Relaxed structures: amorphous Bi21Si10Te69 oxide

A learned potential made each cell by melting and quenching, and DFT then relaxed it at 0 K.

A cell of the glass, with its volume free (Bi8O66Si3Te24), relaxed in r2SCAN+rVV10:
101
Lattice="11.8646 0 0 0 11.8646 0 0 0 11.8646" pbc="T T T"
O 4.099 2.303 0.084
O 4.833 6.665 0.127
O 10.387 8.342 0.05
O 7.644 5.14 0.164
Te 8.702 11.326 0.229
O 7.69 8.091 0.331
Bi 5.542 8.923 0.503
O 9.758 1.06 0.746
O 7.067 2.598 0.804
O 1.138 2.303 0.866
Te 0.331 3.978 0.931
O 2.22 6.718 1.013
Te 6.298 4.252 1.139
O 10.374 3.625 1.287
Te 3.317 1.238 1.406
O 4.971 0.1 1.584
Te 1.634 8.407 1.631
O 3.297 9.224 1.741
O 9.44 6.709 1.887
O 7.726 0.203 2.08
O 6.352 9.828 2.73
Bi 8.977 2.061 2.761
O 3.845 2.365 2.815
O 0.811 4.096 2.834
O 7.237 4.388 2.851
Te 8.686 8.102 2.998
O 7.002 7.022 3.092
O 10.619 8.917 3.098
Te 6.116 11.659 3.097
Bi 3.105 4.585 3.484
O 10.26 0.4 3.576
Te 0.21 0.922 3.731
O 0.644 10.825 3.665
Si 6.635 5.61 3.809
O 5.067 5.464 3.894
Te 4.67 8.762 4.061
O 10.738 2.837 4.209
O 1.994 6.351 4.308
Te 11.353 4.613 4.423
O 4.588 10.62 4.388
O 9.267 7.254 4.628
Te 11.222 9.774 4.666
O 7.921 1.803 4.789
O 3.025 8.77 5.16
Te 5.106 2.488 5.287
O 3.388 3.374 5.32
O 7.38 5.497 5.251
O 0.354 8.411 5.369
O 5.89 8.577 5.52
O 0.455 0.876 5.565
O 7.795 11.019 5.567
O 0.803 4.171 5.669
Si 8.803 6.132 5.757
O 9.925 4.979 5.9
Te 2.209 7.235 5.947
Te 8.823 0.668 5.998
O 4.615 0.91 6.09
O 3.879 6.394 6.31
Bi 5.784 10.683 6.664
Bi 1.533 2.405 6.833
O 5.689 3.347 6.874
O 8.508 6.868 7.16
Bi 5.55 7.144 7.412
O 7.721 1.287 7.453
O 11.388 2.518 7.721
Te 7.547 3.354 7.684
Te 9.013 8.779 7.651
O 4.36 8.955 7.797
O 7.218 9.164 7.951
O 9.496 10.934 7.958
O 6.682 5.109 8.513
O 1.562 3.958 8.696
Te 11.135 4.081 8.764
O 0.257 11.421 8.753
O 9.244 3.558 8.988
O 5.134 11.104 8.958
O 2.352 1.232 9.148
O 2.561 10.225 9.132
Te 10.404 0.163 9.186
O 4.114 3.248 9.197
Si 4.167 9.8 9.178
O 6.731 2.801 9.344
O 4.457 6.046 9.327
O 9.536 8.2 9.356
Te 5.502 4.446 9.854
Te 2.45 3.122 10.187
Te 1.857 11.596 10.239
O 0.044 6.645 10.355
Te 11.555 8.434 10.38
O 4.512 8.872 10.441
O 11.34 3.306 10.493
Bi 5.648 0.546 10.658
O 8.126 0.693 10.723
O 10.25 10.896 10.701
Te 3.258 6.677 10.988
O 2.989 4.801 11.217
O 3.55 11.629 11.205
Bi 9.052 2.787 11.285
O 6.642 10.71 11.571
O 1.161 9.057 11.749
Te 9.039 6.888 11.839

A cell of the glass, with its volume free (Bi6O65Si4Te24), relaxed in r2SCAN+rVV10:
99
Lattice="11.5529 0 0 0 11.5529 0 0 0 11.5529" pbc="T T T"
O 9.919 3.985 0.019
O 8.184 10.223 0.136
O 2.103 9.334 0.337
O 5.002 5.178 0.434
O 10.518 0.599 0.575
O 3.502 2.266 0.687
Te 1.63 7.254 0.749
Te 0.665 10.726 0.679
Bi 5.328 7.56 0.872
O 9.061 6.457 0.951
Te 4.263 0.585 1.055
O 0.831 5.482 1.456
Bi 9.432 2.626 1.627
O 7.299 4.124 1.718
O 0.322 8.257 1.743
O 3.036 7.183 1.988
O 9.703 9.438 1.965
O 0.097 2.919 2.085
Te 5.455 4.349 2.092
O 7.128 8.406 2.256
O 2.742 0.312 2.448
O 5.459 1.186 2.426
Te 7.935 10.061 2.353
Te 8.575 6.106 2.724
O 5.637 6.028 2.868
Si 10.732 8.529 2.858
Te 0.429 4.514 3.029
O 9.681 4.551 2.96
O 2.363 4.001 3.193
O 10.08 7.165 3.429
O 7.738 1.504 3.732
Te 2.234 10.669 3.859
Si 6.164 1.167 3.955
O 1.388 7.367 4.047
O 11.275 9.492 4.039
Te 3.294 6.952 4.13
O 3.956 8.674 4.121
O 8.573 10.046 4.252
Te 10.521 11.458 4.267
O 0.878 0.383 4.418
O 5.953 11.204 4.574
O 10.236 1.963 4.687
Te 2.715 2.791 4.692
O 5.471 2.376 4.774
O 3.381 11.498 5.048
Te 8.695 2.864 5.236
O 3.884 4.202 5.361
O 7.953 7.133 5.468
O 1.231 3.397 5.639
O 6.47 4.948 5.987
Te 0.822 7.461 5.98
Te 4.917 10.345 5.986
O 2.601 6.85 6.148
O 10.388 11.083 6.075
Te 6.271 6.922 6.18
O 1.305 9.266 6.289
Bi 8.717 9.311 6.313
O 7.832 1.612 6.414
O 6.538 9.238 6.394
Te 5.26 3.535 6.563
O 9.718 3.66 6.727
O 3.451 2.267 6.977
O 5.221 0.186 7.215
O 4.235 4.878 7.766
O 8.241 10.9 7.842
O 2.611 11.186 7.779
Si 8.175 0.93 7.868
Bi 1.644 4.03 7.856
Bi 0.534 10.447 7.93
O 0.666 6.369 8.018
O 6.747 6.956 8.032
O 10.652 8.617 8.241
Si 9.875 3.249 8.304
Te 3.685 1.014 8.409
O 9.573 1.621 8.392
O 4.647 8.535 8.594
O 6.984 1.44 8.916
O 11.345 3.561 8.874
O 1.653 8.796 9.036
O 2.07 2.087 9.092
O 8.678 3.955 9.164
Te 11.524 7.439 9.413
Te 6.447 8.536 9.381
O 5.047 3.213 9.63
Te 4.461 5.036 9.699
O 9.827 6.364 9.756
Te 3.406 9.266 10.006
O 2.659 4.591 10.085
Te 6.759 2.382 10.543
O 6.553 7.115 10.623
Te 8.721 5.219 10.766
O 3.48 7.526 10.804
O 11.147 10.033 10.828
Te 9.354 11.346 10.791
O 5.355 9.409 10.892
O 1.668 0.376 11.182
O 5.664 1.009 11.212
Bi 1.618 2.628 11.153
O 8.313 1.439 11.356

A cell of the glass, with its volume free (Bi8O66Si3Te24), relaxed in r2SCAN+rVV10:
101
Lattice="11.7773 0 0 0 11.7773 0 0 0 11.7773" pbc="T T T"
Bi 8.818 0.061 0.011
Bi 5.337 6.347 0.08
O 1.066 6.515 0.209
Si 4.225 3.359 0.354
O 3.348 4.992 0.377
Te 1.559 8.371 0.411
Te 0.811 0.797 0.819
O 5.257 2.145 1.005
Te 8.883 7.243 0.996
O 10.478 4.212 1.118
O 8.816 1.741 1.269
O 3.18 8.197 1.25
Te 1.91 4.576 1.548
O 7.39 8.39 1.538
O 1.366 10.929 1.477
O 3.016 3.011 1.612
O 7.64 11.125 1.93
O 0.393 8.215 2.042
O 5.52 5.693 2.18
O 7.488 3.732 2.254
O 11.686 1.444 2.352
Te 6.516 2.066 2.447
O 9.698 9.207 2.473
Bi 9.943 2.781 2.719
O 8.405 6.167 2.715
Te 7.942 9.626 2.95
O 2.674 5.377 3.142
Te 0.186 9.621 3.3
Te 6.875 5.325 3.406
Te 4.392 7.832 3.488
O 5.385 3.048 3.641
O 4.88 9.701 3.698
O 1.968 9.248 3.981
O 6.195 7.349 4.06
O 8.301 1.935 4.258
Te 3.685 11.204 4.268
O 1.315 3.52 4.376
O 5.299 0.319 4.691
Si 2.27 4.85 4.676
O 11.356 8.538 4.758
O 9.327 11.165 4.887
O 3.06 1.454 5.212
O 3.785 7.584 5.238
O 1.406 5.994 5.39
O 3.625 4.392 5.473
Te 7.986 0.586 5.554
Te 1.114 2.036 5.606
Bi 4.884 2.394 5.631
O 10.922 2.593 5.842
O 8.47 7.237 5.914
Bi 1.759 8.018 5.922
O 3.317 10.454 5.979
Te 6.693 7.779 6.309
Bi 9.866 9.42 6.271
O 6.042 6.082 6.591
O 11.586 10.699 6.833
Te 9.585 5.381 6.875
O 7.825 10.49 6.854
O 8.905 1.393 7.026
O 1.557 3.029 7.096
Si 10.254 2.273 7.281
O 10.857 6.512 7.535
Bi 4.303 5.064 7.608
O 3.089 6.917 7.738
O 5.292 9.932 7.894
Te 3.709 11.255 7.858
O 1.798 0.204 7.953
O 9.988 3.714 8.016
O 6.386 0.531 8.233
O 4.054 2.412 8.185
O 8.237 5.72 8.19
O 7.253 8.286 8.215
O 11.146 1.331 8.316
O 2.821 9.58 8.408
O 6.743 3.352 8.534
Te 7.081 10.224 8.564
Te 0.104 11.342 8.552
O 9.748 9.835 8.768
Te 3.961 8.124 9.042
Te 2.505 2.683 9.224
O 2.68 4.563 9.163
O 5.856 5.86 9.476
Te 7.383 4.787 9.642
Te 9.809 8.112 9.598
Te 6.31 1.693 9.715
Bi 0.871 6.075 9.796
O 11.666 8.178 9.842
O 3.681 11.594 10
O 8.124 1.57 10.231
O 2.694 7.543 10.292
O 10.388 5.602 10.487
O 4.934 9.23 10.732
O 3.549 2.556 10.872
O 0.639 3.863 10.914
Te 10.534 3.822 11.067
O 6.273 11.625 11.07
O 9.249 8.742 11.316
O 11.087 0.342 11.542
O 5.546 4.242 11.545
Te 4.597 10.895 11.5
O 7.609 6.383 11.653

A cell of the glass, with its volume free (Bi8O68Si4Te24), relaxed in r2SCAN+rVV10:
104
Lattice="11.8096 0 0 0 11.8096 0 0 0 11.8096" pbc="T T T"
O 11.569 2.851 0.011
O 8.157 5.42 0.005
O 3.803 1.365 0.059
Te 4.656 9.721 0.22
Te 0.964 1.268 0.337
O 3.935 4.132 0.39
Te 9.316 3.796 0.769
Te 5.864 4.181 1.086
Bi 7.159 7.85 1.207
O 4.883 8.098 1.223
O 2.121 11.455 1.225
O 11.377 0.485 1.402
O 10.482 5.164 1.379
O 9.804 8.014 1.541
O 0.614 6.973 1.694
O 4.911 10.946 1.688
O 1.796 2.323 1.75
O 7.751 3.7 1.869
Te 0.992 10.136 2.015
Bi 3.812 1.262 2.294
O 10.065 2.733 2.37
O 2.549 9.132 2.422
O 5.333 2.999 2.46
Bi 2.792 6.999 2.534
Te 10.799 6.863 2.625
O 7.123 9.464 2.693
Te 9.783 0.943 2.827
O 6.799 6.516 3.003
O 2.717 4.674 3.525
Te 5.315 10.166 3.615
O 1.016 11.153 3.611
Te 1.333 3.403 3.72
O 6.07 0.072 3.83
O 11.538 8.576 3.752
O 8.217 1.577 4.018
O 4.451 7.321 4.161
O 2.436 2.026 4.314
Bi 7.223 3.64 4.287
Si 5.875 6.554 4.325
O 8.89 10.955 4.35
O 10.903 1.154 4.371
Te 8.346 9.173 4.394
O 9.401 4.514 4.489
O 1.639 6.975 4.5
O 3.667 11.271 4.584
O 5.424 5.091 4.893
Si 0.699 8.215 5.024
O 6.623 9.628 5.149
Te 1.943 11.274 5.325
Te 7.457 0.507 5.473
O 6.948 7.123 5.508
O 1.734 9.383 5.549
O 1.325 3.971 5.693
Bi 3.336 5.646 5.676
O 6.532 2.157 5.89
Si 10.667 0.679 5.961
Te 9.357 5.375 6.142
O 11.125 10.94 6.177
O 11.566 7.841 6.307
O 8.696 9.062 6.383
O 9.157 1.019 6.461
O 7.753 4.421 6.479
O 11.632 1.641 6.853
Te 2.118 2.664 6.913
O 4.351 8.516 6.936
O 3.585 3.825 7.099
O 10.463 4.35 7.246
Te 6.867 7.964 7.249
O 2.906 11.211 7.289
Bi 10.529 9.331 7.475
Te 4.756 11.375 7.616
O 2.414 6.806 7.721
O 5.788 6.387 7.813
Bi 6.388 3.484 8.012
O 8.371 7.075 8.024
O 1.093 3.4 8.334
Te 3.292 8.623 8.427
O 4.813 1.171 8.525
Te 0.848 5.985 8.521
Bi 10.809 2.724 8.595
O 7.616 1.893 9.015
O 0.092 7.713 9.112
O 4.613 10.17 9.098
O 8.077 4.467 9.221
Si 5.358 6.344 9.41
O 5.046 4.822 9.701
O 4.269 7.531 9.718
O 8.252 11.156 9.798
O 10.919 0.226 10.041
Te 8.464 6.085 10.008
O 11.302 4.752 10.082
O 1.794 5.839 10.155
O 6.703 6.891 10.236
O 10.042 9.195 10.316
Te 7.093 0.823 10.448
O 1.996 3.154 10.744
Te 3.992 2.893 10.755
Te 11.394 8.036 11.021
Te 9.717 11.15 11.091
O 0.854 9.289 11.39
O 6.113 2.89 11.499
Te 0.829 4.506 11.455
O 8.552 1.105 11.632
O 6.459 9.694 11.624

A cell of the glass, with its volume free (Bi6O65Si4Te24), relaxed in r2SCAN+rVV10:
99
Lattice="11.6049 0 0 0 11.6049 0 0 0 11.6049" pbc="T T T"
Te 10.271 3.51 0.105
Te 6.105 9.962 0.121
O 0.059 0.667 0.348
Te 2.504 8.264 0.453
O 6.585 0.218 0.636
O 7.157 2.824 0.685
O 0.232 4.338 0.685
O 4.392 5.543 0.676
O 0.67 8.876 0.788
O 4.307 10.476 1.102
O 10.186 7.261 1.151
O 9.633 10.406 1.301
O 6.591 6.265 1.52
O 2.588 0.448 1.563
Si 11.421 8.002 1.872
Bi 8.313 7.857 2.047
Te 1.012 1.323 2.251
O 0.993 6.974 2.385
Te 7.382 1.969 2.492
O 2.784 4.82 2.587
Te 4.809 5.469 2.551
O 0.506 11.179 2.82
O 10.532 1.962 2.918
Te 4.107 11.316 2.863
O 4.36 7.184 2.995
O 5.709 2.445 3.1
O 10.812 8.869 3.117
O 6.071 10.757 3.068
O 8.326 3.424 3.26
Te 1.17 5.348 3.436
Te 10.289 10.704 3.39
O 8.751 6.468 3.576
O 3.312 9.818 3.606
O 8.397 9.679 3.77
O 1.935 1.476 4.001
Si 6.949 10.189 4.298
Te 9.95 2.802 4.477
O 1.947 6.329 4.815
O 8.758 1.322 4.912
O 6.2 8.857 4.868
Bi 3.749 8.168 5.02
Te 4.79 2.752 5.342
O 1.419 3.772 5.266
O 11.048 10.362 5.251
O 5.201 4.758 5.391
Te 9.009 5.976 5.367
O 10.874 6.2 5.383
O 11.203 1.606 5.509
O 7.055 11.206 5.585
Te 1.396 1.973 5.878
O 6.521 2.421 5.938
O 4.234 0.653 5.972
O 8.491 7.648 6.157
O 1.924 8.913 6.162
O 5.693 7.075 6.429
Te 7.927 1.101 6.638
Bi 1.084 5.543 6.813
Te 6.823 8.52 6.859
Te 10.394 9.782 6.904
O 9.05 2.879 6.951
O 4.71 9.501 6.996
O 4.047 3.347 7.087
O 3.3 6.223 7.075
Te 4.995 5.398 7.246
O 9.417 11.329 7.337
O 7.503 5.204 7.428
Te 4.715 11.317 7.546
O 0.706 2.945 7.669
Te 1.813 8.953 8.001
O 0.352 10.276 7.962
O 0.547 7.496 8.073
O 10.107 5.315 8.161
Te 8.615 4.119 8.402
O 3.045 11.268 8.38
O 6.933 7.802 8.751
O 6.199 2.971 8.994
Te 4.346 2.665 9.162
Si 0.744 3.157 9.261
O 9.545 8.255 9.359
O 0.993 4.79 9.5
O 3.967 4.416 9.688
Si 8.023 8.376 9.845
Bi 10.895 6.542 9.897
O 10.891 2.816 9.979
O 1.955 2.474 10.109
O 7.65 9.9 10.338
O 5.124 10.679 10.286
O 2.473 9.498 10.66
Te 6.851 1.534 10.867
O 9.468 4.994 10.897
Bi 3.132 11.565 10.873
O 4.882 1.908 11.02
O 1.945 6.827 10.988
O 7.742 7.433 11.179
O 5.044 7.943 11.2
O 9.013 1.087 11.348
Bi 2.342 4.614 11.293
Te 6.027 6.342 11.261
Te 10.217 11.258 11.316

A cell of the glass, with its volume free (Bi8O66Si3Te24), relaxed in r2SCAN+rVV10:
101
Lattice="11.71 0 0 0 11.71 0 0 0 11.71" pbc="T T T"
O 3.418 5.105 0.005
O 11.573 6.508 0.045
O 1.204 0.925 0.32
O 4.419 7.55 0.624
O 8.134 0.642 0.726
O 7.389 3.22 0.676
O 5.893 5.5 0.931
Te 1.098 5.455 0.999
Te 9.102 2.24 1.071
O 2.222 9.079 1.373
Bi 8.845 10.525 1.633
O 8.38 7.088 1.671
Te 0.481 11.624 1.721
O 10.413 0.56 1.917
O 2.479 3.478 1.896
Te 5.94 3.615 1.857
O 3.819 1.193 1.967
O 11.401 4.531 1.999
Te 5.579 0.063 2.285
O 11.641 8.743 2.481
O 6.409 1.689 2.8
Bi 6.601 6.723 2.921
O 7.108 10.687 2.867
O 0.976 1.25 2.975
O 7.029 4.598 3.097
Te 2.728 2.191 3.222
Te 1.667 8.431 3.156
O 2.52 10.097 3.706
Te 11.226 4.374 3.942
O 4.82 11.448 4.023
O 4.219 3.721 4.106
O 9.773 10.213 4.246
Te 10.418 8.43 4.33
O 0.011 6.115 4.369
O 1.154 3.658 4.493
O 8.68 1.346 4.576
Si 3.817 10.341 4.678
O 7.703 6.922 4.838
O 4.62 8.903 4.802
Te 3.334 5.167 4.851
O 4.937 6.158 4.87
O 0.541 8.734 4.892
Te 10.459 0.615 5.209
Te 7.092 1.796 5.559
Te 7.786 5.387 6.007
O 10.763 2.401 6.059
O 9.651 5.362 6.057
O 3.303 10.919 6.076
O 0.55 0.23 6.317
O 10.036 8.416 6.291
O 6.774 0.178 6.439
Te 5.268 7.961 6.379
Bi 8.221 9.958 6.594
O 3.127 4.547 6.664
O 9.608 11.656 6.762
O 7.971 2.661 6.962
Bi 11.259 6.551 6.98
O 3.473 7.722 7.006
O 4.203 2.162 7.177
Te 1.338 10.457 7.183
Te 0.554 2.668 7.265
O 5.798 9.501 7.31
O 7.506 6.288 7.632
O 0.115 4.448 7.716
Si 4.059 3.661 7.754
O 5.441 4.47 7.834
Bi 4.52 0.139 7.866
O 2.348 11.561 8.334
O 1.241 7.85 8.49
O 11.287 2.016 8.711
O 8.447 9.655 8.736
O 0.035 10.391 8.713
Bi 8.906 1.761 8.773
O 9.098 3.952 8.852
Te 2.992 7.153 8.911
O 3.136 3.769 9.15
O 10.432 6.428 9.057
Bi 6.823 5.017 9.392
O 3.878 8.738 9.449
O 6.832 2.32 9.51
O 6.602 11.401 9.717
Te 10.514 4.673 9.884
Te 6.953 9.487 9.893
O 4.235 1.028 9.952
O 5.077 6.229 10.087
Te 0.669 0.001 10.224
Bi 0.159 8.502 10.334
O 7.507 7.192 10.479
O 1.745 10.114 10.689
Te 5.883 1.337 10.796
O 2.221 7.611 10.914
O 9.731 2.398 11.054
Te 3.06 3.274 11.061
O 5.04 3.213 11.218
O 9.174 5.275 11.244
O 1.144 4.208 11.308
O 11.068 10.846 11.297
Te 3.381 9.083 11.517
O 7.893 9.608 11.525
Si 4.731 6.103 11.649
Te 8.998 7.174 11.599
